Relaxed structures from a DFT study of interstitial H in amorphous In-Zn oxide (In:Zn = 1:5)

They can include metastable forms and reference structures, such as a clean host or a free molecule. Learned potentials proposed many of the starting structures, and made any amorphous part.

A periodic cell (HIn12O78Zn60, charge -1), relaxed in HSE06:
151
Lattice="12.3083 0 0 0 12.3083 0 0 0 12.3083" pbc="T T T"
O 2.873 4.91 0.047
Zn 9.874 8.278 0.01
O 1.541 9.711 0.013
O 0.439 0.278 0.093
Zn 7.469 6.234 0.207
Zn 6.06 12.233 0.242
Zn 8.53 10.941 0.265
O 9.675 5.596 0.393
Zn 6.305 2.835 0.62
Zn 9.39 1.875 0.819
O 0.487 6.819 0.845
O 3.212 8.077 1.043
Zn 11.228 11.684 0.967
O 3.041 1.403 1.094
Zn 3.168 10.08 1.159
O 4.888 10.953 1.312
Zn 3.038 3.332 1.421
O 4.911 3.912 1.361
In 2.341 6.171 1.604
In 0.357 8.807 1.574
O 7.941 2.829 1.672
Zn 4.984 7.609 1.7
Zn 1.37 0.349 1.799
O 10.565 8.034 1.838
Zn 8.699 4.539 1.889
In 11.248 5.889 1.859
O 10.347 0.764 2.118
O 6.051 0.924 2.068
O 7.301 5.841 2.181
O 8.278 10.582 2.184
O 12.207 10.651 2.269
O 1.774 4.341 2.461
Zn 6.38 10.458 2.467
In 4.22 0.288 2.634
O 2.595 11.296 2.641
O 10.396 4.122 2.738
Zn 5.535 4.905 2.899
O 4.083 6.278 2.928
O 6.076 8.577 2.952
Zn 9.578 9.253 2.992
Zn 11.252 2.247 3.093
Zn 9.102 12.06 3.188
Zn 7.008 2.127 3.262
O 1.457 8.298 3.345
O 0.473 1.006 3.457
Zn 7.31 7.187 3.558
O 12.03 5.861 3.852
Zn 11.978 11.451 3.993
Zn 2.141 10.042 4.057
O 5.877 3.43 4.184
O 10.186 10.75 4.232
O 8.183 0.985 4.344
Zn 1.378 4.609 4.277
Zn 3.145 7.261 4.276
O 5.753 11.132 4.414
O 8.688 8.295 4.504
Zn 10.639 4.713 4.627
H 6.437 6.147 4.627
O 3.66 0.927 4.732
Zn 0.42 7.395 4.745
Zn 5.52 9.174 4.704
O 3.566 9.031 4.946
O 10.918 2.762 4.997
In 1.615 1.055 5.229
O 1.173 11.236 5.305
O 2.029 6.144 5.405
Zn 4.736 2.464 5.495
O 1.523 3.148 5.516
Zn 7.159 12.106 5.453
Zn 9.24 2.065 5.555
Zn 6.429 4.558 5.747
Zn 4.555 11.837 5.834
O 11.805 8.632 5.89
Zn 8.421 7.123 5.983
In 9.853 9.717 5.996
O 9.997 5.831 6.054
O 7.998 3.41 6.273
O 5.861 1.067 6.47
Zn 12.182 2.834 6.487
O 5.772 8.585 6.532
O 8.078 10.851 6.618
O 4.573 4.053 6.662
Zn 2.926 5.154 6.845
Zn 0.554 10.081 6.849
O 7.282 5.913 6.934
Zn 3.77 8.825 6.863
Zn 11.044 7.223 7.03
O 11.117 11.047 7.154
O 0.883 1.234 7.34
O 9.207 1.301 7.364
In 8.99 4.704 7.534
O 9.345 8.167 7.47
Zn 7.31 1.975 7.589
Zn 5.826 6.959 7.57
Zn 6.577 9.992 7.566
O 4.659 10.995 7.628
O 10.969 3.757 7.729
O 3.709 6.918 7.715
O 2.172 9.421 7.829
Zn 9.378 11.776 7.828
O 0.086 6.787 8.24
O 1.85 4.266 8.346
Zn 5.095 0.493 8.371
Zn 1.832 7.586 8.388
Zn 12.303 4.879 8.482
Zn 12.194 12.217 8.465
Zn 1.992 2.276 8.581
Zn 4.725 3.627 8.613
Zn 10.263 2.245 8.677
O 6.641 3.381 8.862
O 3.874 1.847 8.978
O 6.87 0.506 9.116
Zn 3.36 10.378 9.192
O 7.244 9.379 9.262
O 9.037 5.561 9.456
O 6.341 6.849 9.466
In 8.691 7.734 9.463
O 0.282 10.732 9.617
Zn 4.263 6.815 9.656
O 9.456 11.347 9.69
O 11.447 1.194 9.77
Zn 7.025 5.036 9.844
O 4.169 4.908 10.021
Zn 7.527 11.22 9.972
O 9.034 2.696 10.162
O 4.138 8.77 10.225
Zn 7.114 2.083 10.34
O 1.852 6.964 10.297
Zn 12.128 6.968 10.328
Zn 10.909 10.145 10.289
O 10.635 8.151 10.439
In 2.03 4.725 10.505
O 12.068 4.978 10.469
O 3.075 11.725 10.548
Zn 9.753 0.742 10.673
O 1.805 2.538 10.662
In 6.156 8.649 10.999
In 10.105 4.323 11.086
In 3.501 1.344 11.158
Zn 1.25 11.271 11.172
Zn 0.07 1.939 11.407
Zn 2.635 8.293 11.482
O 5.57 1.57 11.562
O 8.126 7.854 11.553
O 6.858 4.5 11.688
O 6.792 10.598 11.685
O 8.415 0.544 12.04
Zn 4.884 5.082 11.971
O 10.322 10.303 12.227
O 10.897 2.8 12.288
O 5.577 7.021 12.273

A periodic cell (In12O78Zn60), relaxed in r2SCAN:
150
Lattice="12.3083 0 0 0 12.3083 0 0 0 12.3083" pbc="T T T"
O 5.662 7.012 0
O 1.533 9.701 0.031
O 0.454 0.278 0.128
O 2.912 4.931 0.06
Zn 7.545 6.218 0.174
Zn 8.555 11.004 0.243
Zn 6.044 12.248 0.252
O 9.583 5.569 0.385
Zn 6.341 2.857 0.567
Zn 9.408 1.917 0.799
O 0.514 6.776 0.812
O 3.263 8.063 1.024
Zn 11.249 11.692 0.979
O 3.095 1.428 1.093
Zn 3.17 10.066 1.154
O 4.976 3.949 1.349
O 4.89 10.919 1.337
Zn 3.113 3.35 1.418
In 0.359 8.758 1.541
In 2.377 6.187 1.645
O 7.935 2.84 1.674
Zn 5.037 7.634 1.721
Zn 1.436 0.523 1.774
In 11.236 5.874 1.809
O 10.509 7.973 1.783
Zn 8.681 4.54 1.941
O 10.362 0.791 2.093
O 6.055 0.903 2.073
O 8.354 10.633 2.167
O 7.34 5.891 2.353
O 11.81 10.426 2.374
Zn 6.456 10.514 2.44
O 1.872 4.336 2.498
O 2.497 11.299 2.583
In 4.229 0.221 2.677
O 10.406 4.112 2.723
Zn 5.54 4.935 2.894
O 6.192 8.603 2.926
Zn 9.943 9.526 2.908
O 4.168 6.335 2.996
Zn 11.256 2.263 3.073
Zn 6.954 2.162 3.247
Zn 7.784 7.529 3.15
Zn 9.062 12.166 3.179
O 1.48 8.29 3.317
O 0.489 1.024 3.427
O 12.069 5.86 3.808
Zn 2.129 10.049 4.043
Zn 11.985 11.525 3.984
O 5.839 3.481 4.191
O 8.133 1.06 4.345
Zn 1.392 4.618 4.288
Zn 3.151 7.282 4.321
O 10.162 11.002 4.348
O 8.889 8.406 4.411
O 5.74 11.167 4.369
Zn 10.683 4.715 4.601
Zn 5.548 9.189 4.647
O 3.651 0.904 4.729
Zn 0.405 7.406 4.723
O 3.588 9.078 4.913
O 10.946 2.765 4.986
In 1.605 1.065 5.249
O 1.17 11.246 5.291
O 2.018 6.164 5.415
Zn 7.156 12.129 5.442
Zn 9.275 2.052 5.547
Zn 4.662 2.442 5.494
O 1.549 3.168 5.536
Zn 6.38 4.37 5.846
Zn 8.469 7.175 5.811
O 11.82 8.672 5.849
Zn 4.558 11.819 5.841
O 10.018 5.867 5.984
In 9.868 9.775 5.984
O 8.015 3.379 6.298
O 5.844 1.082 6.463
Zn 12.195 2.872 6.494
O 7.202 5.962 6.544
O 5.793 8.614 6.472
O 8.061 10.882 6.619
O 4.534 4.018 6.676
Zn 3.796 8.877 6.843
Zn 2.909 5.163 6.853
Zn 0.57 10.093 6.854
Zn 11.052 7.263 6.996
O 11.144 11.024 7.225
O 0.875 1.254 7.352
O 9.24 1.295 7.354
O 9.312 8.16 7.393
In 8.991 4.764 7.459
Zn 5.854 6.963 7.472
Zn 7.332 1.939 7.601
Zn 6.574 10.009 7.554
O 4.659 10.986 7.627
O 10.961 3.787 7.707
O 3.732 6.937 7.669
O 2.189 9.435 7.818
Zn 9.389 11.778 7.834
O 0.093 6.814 8.2
Zn 5.08 0.501 8.361
O 1.849 4.287 8.355
Zn 1.852 7.588 8.352
Zn 12.299 4.907 8.461
Zn 12.223 12.226 8.476
Zn 1.972 2.297 8.596
Zn 4.708 3.624 8.638
Zn 10.284 2.261 8.66
O 6.63 3.382 8.836
O 3.859 1.846 8.981
O 6.864 0.519 9.099
Zn 3.349 10.377 9.202
O 6.395 6.824 9.348
O 7.215 9.402 9.259
O 9.021 5.585 9.384
In 8.675 7.766 9.413
Zn 4.313 6.832 9.594
O 0.324 10.748 9.636
O 9.449 11.353 9.693
O 11.46 1.208 9.778
Zn 7.032 5.024 9.813
O 4.181 4.943 10.013
Zn 7.515 11.237 9.957
O 9.038 2.705 10.136
O 4.155 8.752 10.223
Zn 7.136 2.081 10.337
O 1.835 6.99 10.274
Zn 12.124 7.013 10.289
Zn 10.929 10.17 10.255
O 10.629 8.183 10.395
In 2.022 4.761 10.524
O 12.052 5.02 10.45
O 3.108 11.696 10.59
Zn 9.77 0.75 10.665
O 1.798 2.554 10.673
In 6.163 8.681 11.03
In 10.097 4.335 11.052
In 3.511 1.353 11.152
Zn 1.272 11.278 11.197
Zn 0.072 1.954 11.416
O 8.135 7.876 11.524
Zn 2.644 8.277 11.473
O 5.59 1.584 11.553
O 6.879 4.515 11.667
O 6.802 10.639 11.695
O 8.414 0.603 12.017
Zn 4.903 5.121 11.953
O 10.339 10.34 12.192
O 10.924 2.845 12.297
Zn 9.871 8.34 12.279

A periodic cell (HIn12O78Zn60, charge +1), relaxed in r2SCAN:
151
Lattice="12.3083 0 0 0 12.3083 0 0 0 12.3083" pbc="T T T"
O 2.826 4.903 0.048
Zn 9.798 8.272 0.025
O 0.424 0.243 0.131
Zn 7.449 6.204 0.205
Zn 8.555 10.94 0.249
Zn 6.158 12.299 0.274
O 9.579 5.549 0.364
Zn 6.306 2.872 0.588
Zn 9.404 1.883 0.801
O 0.395 6.898 0.958
Zn 3.268 10.165 1.008
Zn 11.239 11.619 0.977
O 3.067 1.41 1.081
O 3.118 8.071 1.09
O 4.916 3.954 1.347
O 4.939 10.956 1.33
Zn 3.076 3.326 1.427
O 7.935 2.821 1.65
In 2.303 6.124 1.637
In 0.72 8.858 1.588
Zn 4.963 7.632 1.746
Zn 1.419 0.507 1.767
Zn 8.661 4.527 1.919
In 11.093 5.979 1.893
O 9.862 7.814 1.946
O 10.4 0.76 2.082
O 6.013 0.98 2.058
O 8.346 10.654 2.177
O 7.308 5.867 2.31
O 11.784 10.286 2.356
Zn 6.462 10.461 2.444
O 1.798 4.278 2.51
O 2.501 11.267 2.554
In 4.226 0.228 2.66
O 10.381 4.128 2.75
Zn 5.546 4.959 2.865
Zn 7.999 7.587 2.897
O 6.245 8.541 2.872
Zn 9.924 9.527 2.939
Zn 11.252 2.26 3.043
O 4.094 6.299 2.975
Zn 6.961 2.184 3.241
Zn 9.076 12.171 3.172
O 0.494 0.99 3.451
O 1.523 8.315 3.456
O 12.027 5.905 3.855
Zn 11.998 11.448 3.954
Zn 2.267 10.066 4.085
O 5.831 3.493 4.178
O 8.125 1.058 4.322
Zn 1.364 4.753 4.26
Zn 3.16 7.296 4.326
O 10.176 10.999 4.338
O 5.767 11.13 4.353
O 8.768 8.484 4.497
Zn 10.642 4.711 4.623
Zn 5.689 9.104 4.633
O 3.639 0.883 4.738
Zn 0.373 7.445 4.78
O 3.703 9.067 4.913
O 10.928 2.741 4.96
In 1.606 0.931 5.25
O 1.167 11.167 5.284
O 2.037 6.158 5.448
Zn 7.17 12.105 5.41
Zn 9.232 2.055 5.531
Zn 4.726 2.407 5.47
O 1.445 3.148 5.489
Zn 6.356 4.384 5.828
Zn 8.405 7.181 5.797
Zn 4.595 11.77 5.817
O 11.772 8.671 5.905
O 9.977 5.869 5.989
In 9.823 9.764 5.982
H 1.956 3.411 6.275
O 7.984 3.37 6.288
O 5.848 1.054 6.448
Zn 11.988 2.628 6.54
O 5.842 8.612 6.484
O 7.18 5.942 6.569
O 8.063 10.907 6.635
O 4.481 3.996 6.651
Zn 3.835 8.921 6.849
Zn 3.026 5.335 6.93
Zn 0.533 10.071 6.886
Zn 10.992 7.256 7.039
O 11.125 11.053 7.192
O 0.871 1.233 7.312
O 9.254 1.308 7.351
O 9.269 8.142 7.435
In 8.948 4.766 7.455
Zn 5.895 6.999 7.514
Zn 7.325 1.924 7.591
Zn 6.601 10.01 7.567
O 4.662 10.964 7.618
O 10.926 3.772 7.703
O 3.748 7.006 7.716
O 2.191 9.452 7.808
Zn 9.378 11.788 7.85
O 1.842 4.223 8.226
O 0.089 6.805 8.192
Zn 5.079 0.479 8.35
Zn 12.304 4.89 8.386
Zn 1.821 7.648 8.398
Zn 12.14 12.201 8.485
Zn 1.957 2.239 8.638
Zn 4.69 3.606 8.619
Zn 10.215 2.289 8.71
O 6.612 3.382 8.816
O 3.855 1.826 8.965
O 6.864 0.513 9.09
Zn 3.357 10.376 9.199
O 7.197 9.392 9.279
O 9.006 5.548 9.398
O 6.38 6.801 9.378
In 8.641 7.735 9.441
Zn 4.328 6.827 9.633
O 0.273 10.71 9.62
O 9.451 11.343 9.71
O 11.444 1.215 9.764
Zn 7.034 5.001 9.83
O 4.114 4.926 9.988
Zn 7.509 11.229 9.963
O 8.998 2.68 10.195
O 4.141 8.76 10.23
Zn 7.092 2.092 10.321
O 1.797 6.983 10.292
Zn 12.08 6.981 10.268
Zn 10.897 10.112 10.29
O 12.061 4.981 10.399
O 10.585 8.13 10.45
In 1.984 4.738 10.481
O 3.094 11.719 10.555
Zn 9.744 0.737 10.683
O 1.786 2.528 10.654
In 10.108 4.32 11.064
In 6.141 8.691 11.053
Zn 1.248 11.326 11.124
In 3.528 1.351 11.153
Zn 0.061 1.929 11.419
O 5.591 1.594 11.548
O 8.062 7.83 11.539
Zn 2.664 8.252 11.469
O 6.798 4.519 11.674
O 6.798 10.636 11.7
Zn 4.833 5.11 11.951
O 8.4 0.548 12.057
O 10.328 10.247 12.225
O 10.918 2.811 12.296
O 5.531 7.027 12.303
O 1.642 9.788 12.262

A periodic cell (HIn12O78Zn60, charge +1), relaxed in HSE06:
151
Lattice="12.3083 0 0 0 12.3083 0 0 0 12.3083" pbc="T T T"
O 2.815 4.912 0.038
Zn 9.786 8.273 0.017
O 0.42 0.238 0.135
Zn 7.431 6.203 0.198
Zn 8.542 10.954 0.262
Zn 6.135 12.294 0.268
O 9.603 5.542 0.353
Zn 6.289 2.867 0.6
Zn 9.387 1.875 0.809
O 0.4 6.903 0.99
Zn 3.274 10.158 1.03
Zn 11.238 11.61 0.98
O 3.057 1.417 1.079
O 3.122 8.071 1.097
O 4.905 3.963 1.34
O 4.939 10.972 1.343
Zn 3.067 3.337 1.415
In 2.311 6.126 1.623
In 0.73 8.857 1.594
O 7.926 2.827 1.655
Zn 4.973 7.622 1.745
Zn 1.415 0.508 1.768
Zn 8.663 4.532 1.894
In 11.091 5.988 1.896
O 9.86 7.807 1.939
O 10.397 0.761 2.084
O 5.994 0.993 2.067
O 8.341 10.662 2.186
O 7.308 5.873 2.294
O 11.79 10.274 2.351
O 1.802 4.299 2.499
Zn 6.455 10.47 2.472
In 4.209 0.25 2.638
O 2.51 11.277 2.561
O 10.378 4.149 2.741
Zn 5.546 4.952 2.862
Zn 7.994 7.594 2.894
O 6.24 8.546 2.88
Zn 9.922 9.523 2.935
Zn 11.244 2.259 3.049
O 4.09 6.297 2.964
Zn 6.968 2.177 3.248
Zn 9.091 12.164 3.187
O 0.495 0.988 3.461
O 1.526 8.33 3.455
O 12.025 5.907 3.852
Zn 12.005 11.438 3.95
Zn 2.278 10.07 4.09
O 5.842 3.498 4.186
O 8.135 1.055 4.33
Zn 1.364 4.754 4.25
Zn 3.159 7.299 4.312
O 10.188 10.986 4.342
O 5.786 11.121 4.376
O 8.781 8.477 4.496
Zn 10.641 4.72 4.616
Zn 5.685 9.108 4.645
O 3.633 0.883 4.73
Zn 0.384 7.444 4.771
O 3.703 9.062 4.921
O 10.921 2.751 4.956
In 1.609 0.925 5.244
O 1.175 11.172 5.282
O 2.045 6.156 5.434
Zn 7.182 12.106 5.422
Zn 9.231 2.061 5.545
Zn 4.727 2.407 5.461
O 1.457 3.142 5.477
Zn 8.424 7.186 5.812
Zn 4.605 11.78 5.813
Zn 6.36 4.373 5.851
O 11.771 8.664 5.9
O 9.988 5.873 5.996
In 9.829 9.76 5.978
H 1.961 3.402 6.261
O 7.995 3.378 6.316
O 5.85 1.056 6.448
Zn 11.999 2.641 6.526
O 5.84 8.608 6.494
O 7.188 5.942 6.559
O 8.075 10.893 6.634
O 4.48 3.989 6.653
Zn 3.025 5.333 6.924
Zn 3.834 8.913 6.855
Zn 0.535 10.065 6.872
Zn 10.996 7.269 7.048
O 11.124 11.04 7.191
O 0.875 1.234 7.291
O 9.253 1.303 7.356
In 8.961 4.782 7.447
O 9.273 8.149 7.444
Zn 5.904 6.992 7.509
Zn 7.329 1.926 7.607
Zn 6.61 10 7.569
O 4.661 10.967 7.618
O 10.933 3.777 7.691
O 3.743 7.001 7.719
O 2.189 9.451 7.815
Zn 9.379 11.782 7.845
O 1.84 4.219 8.226
O 0.091 6.803 8.197
Zn 5.086 0.478 8.346
Zn 12.306 4.889 8.397
Zn 1.825 7.65 8.414
Zn 12.128 12.199 8.487
Zn 1.956 2.239 8.634
Zn 4.679 3.596 8.625
Zn 10.213 2.303 8.7
O 6.596 3.372 8.827
O 3.847 1.814 8.967
O 6.863 0.506 9.098
Zn 3.368 10.38 9.201
O 7.207 9.385 9.284
O 9.006 5.551 9.379
O 6.379 6.793 9.372
In 8.641 7.728 9.442
Zn 4.34 6.824 9.627
O 0.261 10.721 9.634
O 11.442 1.228 9.748
O 9.451 11.359 9.71
Zn 7.046 4.991 9.827
O 4.101 4.925 9.987
Zn 7.517 11.225 9.979
O 8.998 2.7 10.183
O 4.149 8.76 10.237
Zn 7.082 2.086 10.325
O 1.794 6.98 10.302
Zn 12.073 6.975 10.258
Zn 10.884 10.116 10.294
O 12.059 4.974 10.402
O 10.576 8.129 10.442
In 1.985 4.74 10.477
O 3.09 11.725 10.558
Zn 9.733 0.757 10.668
O 1.792 2.532 10.657
In 6.148 8.688 11.041
In 3.52 1.348 11.142
In 10.117 4.309 11.072
Zn 1.251 11.312 11.135
Zn 0.06 1.915 11.409
O 8.055 7.817 11.526
Zn 2.67 8.25 11.474
O 5.569 1.591 11.553
O 6.795 4.516 11.671
O 6.79 10.623 11.705
Zn 4.832 5.109 11.944
O 8.388 0.555 12.045
O 10.308 10.249 12.229
O 10.901 2.785 12.277
O 5.523 7.039 12.288
O 1.648 9.78 12.279

A periodic cell (HIn12O78Zn60, charge +1), relaxed in r2SCAN:
151
Lattice="12.3083 0 0 0 12.3083 0 0 0 12.3083" pbc="T T T"
O 5.537 7.091 0.035
O 0.42 0.282 0.124
O 2.818 4.947 0.089
Zn 7.456 6.287 0.231
Zn 8.467 11.031 0.268
Zn 5.893 12.209 0.278
O 9.494 5.56 0.373
Zn 6.306 2.961 0.459
Zn 9.451 1.939 0.727
O 0.34 6.894 0.933
Zn 3.171 10.145 1.029
Zn 11.246 11.665 1.014
O 3.101 1.407 1.094
O 3.072 8.065 1.088
O 4.916 3.934 1.333
O 4.866 10.864 1.337
Zn 3.069 3.338 1.434
O 7.891 2.767 1.56
In 0.654 8.846 1.582
In 2.24 6.14 1.684
Zn 1.418 0.549 1.763
Zn 4.92 7.697 1.774
Zn 8.591 4.487 1.912
In 11.02 5.99 1.865
O 9.826 7.881 1.884
O 6.068 0.728 2.14
O 10.351 0.807 2.056
O 8.333 10.709 2.168
O 7.295 5.87 2.341
O 11.746 10.303 2.345
O 1.794 4.276 2.511
Zn 6.442 10.558 2.509
O 2.451 11.272 2.558
In 4.187 0.19 2.717
O 10.314 4.114 2.731
Zn 5.516 4.971 2.837
Zn 7.97 7.616 2.885
O 6.24 8.595 2.873
Zn 9.896 9.559 2.935
O 4.087 6.317 2.974
Zn 11.22 2.265 3.087
Zn 6.934 2.119 3.158
Zn 9.068 12.218 3.193
O 0.458 1 3.417
O 1.484 8.316 3.435
O 12.001 5.886 3.784
Zn 12.006 11.472 3.965
O 5.826 3.449 4.113
Zn 2.22 10.066 4.096
Zn 1.317 4.597 4.296
Zn 3.118 7.267 4.336
O 10.171 11.029 4.333
O 8.114 1.097 4.354
O 5.717 11.121 4.407
O 8.796 8.466 4.478
Zn 10.642 4.711 4.592
Zn 5.638 9.095 4.633
O 3.642 0.902 4.743
Zn 0.356 7.387 4.758
O 3.656 9.046 4.901
O 10.903 2.766 4.998
In 1.584 1.073 5.24
O 1.184 11.244 5.279
O 1.962 6.142 5.406
Zn 7.13 12.132 5.41
Zn 4.687 2.445 5.513
O 1.475 3.159 5.55
Zn 9.245 2.053 5.596
Zn 6.465 4.404 5.615
Zn 8.428 7.167 5.792
O 11.779 8.662 5.863
Zn 4.542 11.8 5.859
O 10.012 5.862 5.993
In 9.825 9.758 5.954
O 7.968 3.356 6.39
O 5.834 1.073 6.486
Zn 12.13 2.828 6.528
O 7.186 5.912 6.509
O 5.793 8.573 6.478
O 4.535 4.036 6.649
O 8.037 10.902 6.604
Zn 2.887 5.156 6.814
Zn 3.797 8.833 6.831
Zn 0.567 10.063 6.819
Zn 11.002 7.284 7.038
O 11.153 11.02 7.165
O 0.864 1.236 7.353
O 9.262 1.293 7.412
O 9.266 8.163 7.413
In 9.055 4.747 7.476
Zn 5.848 6.914 7.455
Zn 6.553 10.004 7.512
Zn 7.346 1.842 7.64
O 4.654 10.999 7.649
O 3.702 6.916 7.669
O 10.945 3.709 7.803
H 6.506 4.027 7.801
O 2.186 9.418 7.795
Zn 9.416 11.762 7.781
O 0.066 6.808 8.209
Zn 5.062 0.509 8.378
O 1.853 4.269 8.354
Zn 12.295 4.897 8.436
Zn 1.836 7.579 8.365
Zn 12.21 12.203 8.41
Zn 1.925 2.276 8.611
Zn 4.47 3.678 8.641
O 6.481 3.566 8.651
Zn 10.17 2.231 8.857
O 3.836 1.852 8.993
O 6.867 0.55 9.125
O 7.088 9.38 9.246
Zn 3.337 10.375 9.18
O 6.379 6.763 9.324
O 9.021 5.652 9.362
In 8.575 7.781 9.407
Zn 4.337 6.835 9.579
O 0.308 10.745 9.605
O 9.428 11.096 9.569
O 11.435 1.126 9.803
Zn 7.122 5 9.89
Zn 7.503 11.184 9.88
O 8.825 2.987 10.044
O 4.102 4.965 10.051
O 4.115 8.754 10.22
Zn 10.979 9.986 10.151
O 1.778 7 10.295
Zn 12.086 7 10.297
O 12.046 5.016 10.439
In 1.967 4.772 10.533
O 10.567 8.12 10.474
Zn 7.432 1.735 10.593
O 3.113 11.716 10.57
O 1.782 2.546 10.676
Zn 10.092 0.179 10.755
In 10.08 4.404 11.04
In 3.519 1.37 11.149
In 6.091 8.736 11.068
Zn 1.255 11.352 11.135
Zn 0.059 1.983 11.419
O 8.034 7.916 11.517
Zn 2.642 8.254 11.468
O 5.622 1.553 11.565
O 6.766 4.614 11.701
O 6.767 10.713 11.653
O 8.579 0.608 11.842
Zn 4.803 5.197 11.983
O 10.287 10.445 12.112
O 10.911 2.888 12.228
O 1.571 9.778 12.25
Zn 9.761 8.41 12.304

A periodic cell (HIn12O78Zn60, charge +1), relaxed in HSE06:
151
Lattice="12.3083 0 0 0 12.3083 0 0 0 12.3083" pbc="T T T"
Zn 9.757 8.349 0.005
O 0.409 0.261 0.125
O 2.807 4.965 0.067
Zn 7.449 6.239 0.237
Zn 8.503 11.059 0.243
Zn 6.026 12.277 0.238
O 9.569 5.537 0.338
Zn 6.251 2.862 0.607
Zn 9.332 1.89 0.81
O 0.376 6.94 0.953
Zn 3.246 10.142 1.044
Zn 11.225 11.655 0.985
O 3.04 1.44 1.072
O 3.128 8.076 1.077
O 4.907 10.973 1.335
Zn 3.04 3.365 1.414
O 4.89 3.968 1.364
In 0.686 8.884 1.586
O 7.884 2.826 1.671
In 2.277 6.168 1.66
Zn 4.965 7.629 1.74
Zn 1.397 0.531 1.762
In 11.074 6.001 1.848
Zn 8.646 4.523 1.886
O 9.835 7.843 1.913
O 10.352 0.797 2.067
O 5.972 0.977 2.058
O 8.319 10.735 2.169
O 7.312 5.873 2.325
O 11.763 10.308 2.347
Zn 6.437 10.477 2.445
O 1.774 4.33 2.477
O 2.483 11.282 2.543
In 4.172 0.264 2.63
O 10.38 4.137 2.681
Zn 5.541 4.957 2.883
Zn 7.995 7.602 2.889
O 6.244 8.556 2.859
Zn 9.895 9.572 2.893
O 4.098 6.314 2.975
Zn 11.228 2.275 3.07
Zn 6.924 2.163 3.249
Zn 9.082 12.215 3.205
O 0.453 0.998 3.427
O 1.529 8.341 3.419
O 12.011 5.907 3.782
Zn 12.005 11.467 3.961
Zn 2.257 10.089 4.088
O 5.854 3.498 4.22
Zn 1.349 4.623 4.274
Zn 3.147 7.29 4.326
O 10.172 11.011 4.331
O 8.108 1.091 4.375
O 5.77 11.085 4.356
O 8.758 8.485 4.494
Zn 10.643 4.747 4.554
Zn 5.663 9.077 4.625
O 3.639 0.875 4.704
Zn 0.4 7.404 4.724
O 3.684 9.066 4.915
O 10.851 2.807 4.968
In 1.596 1.052 5.227
O 1.188 11.237 5.27
Zn 7.182 12.015 5.337
O 1.997 6.149 5.394
Zn 4.67 2.405 5.487
O 1.491 3.141 5.485
Zn 9.211 2.104 5.589
Zn 8.379 7.198 5.814
O 11.785 8.647 5.832
Zn 4.574 11.755 5.79
Zn 6.363 4.338 5.876
O 9.954 5.874 5.949
In 9.845 9.739 5.935
O 5.817 0.997 6.435
Zn 12.147 2.845 6.443
O 5.837 8.565 6.474
O 7.2 5.902 6.575
O 8.07 10.888 6.634
O 7.869 3.272 6.684
O 4.503 3.982 6.684
Zn 2.883 5.165 6.828
Zn 3.821 8.862 6.843
Zn 0.569 10.046 6.809
Zn 11.004 7.268 6.986
O 11.159 10.95 7.192
O 0.843 1.242 7.307
O 9.362 1.179 7.296
O 9.28 8.145 7.417
Zn 7.436 1.445 7.506
In 9.026 4.817 7.466
Zn 5.836 6.924 7.475
Zn 6.586 9.975 7.544
O 4.649 10.952 7.609
O 10.948 3.805 7.671
O 3.706 6.924 7.661
O 2.183 9.417 7.794
Zn 9.47 11.666 7.849
H 6.939 3.466 8.152
O 0.048 6.814 8.193
Zn 4.989 0.475 8.34
O 1.835 4.276 8.349
Zn 12.291 4.907 8.449
Zn 1.814 7.593 8.354
Zn 12.198 12.204 8.439
Zn 1.899 2.28 8.589
Zn 10.277 2.265 8.607
Zn 4.505 3.657 8.649
O 3.799 1.839 8.96
O 6.45 3.502 8.993
O 6.796 0.52 9.1
Zn 3.333 10.366 9.184
O 7.221 9.416 9.263
O 8.966 5.607 9.387
O 6.317 6.865 9.358
In 8.673 7.794 9.425
Zn 4.266 6.839 9.588
O 0.276 10.753 9.637
O 11.463 1.226 9.716
O 9.443 11.399 9.728
Zn 7.016 5.155 9.94
O 8.969 2.75 10.009
O 4.095 4.961 10.048
Zn 7.519 11.24 9.97
O 4.125 8.766 10.223
O 1.777 6.999 10.281
Zn 12.062 7.017 10.263
Zn 10.902 10.178 10.31
Zn 7.142 2.024 10.382
O 12.011 5.017 10.437
O 10.578 8.192 10.445
In 1.96 4.772 10.524
O 3.098 11.738 10.536
Zn 9.776 0.834 10.653
O 1.774 2.564 10.673
In 10.06 4.322 11.023
In 6.134 8.683 11.002
In 3.482 1.374 11.13
Zn 1.262 11.337 11.14
Zn 0.053 1.927 11.384
O 5.539 1.606 11.538
O 8.051 7.837 11.498
Zn 2.643 8.258 11.466
O 6.807 4.534 11.722
O 6.764 10.643 11.684
O 8.327 0.651 11.936
Zn 4.821 5.145 11.986
O 10.798 2.729 12.154
O 10.263 10.32 12.229
O 5.549 7.054 12.297
O 1.623 9.787 12.273
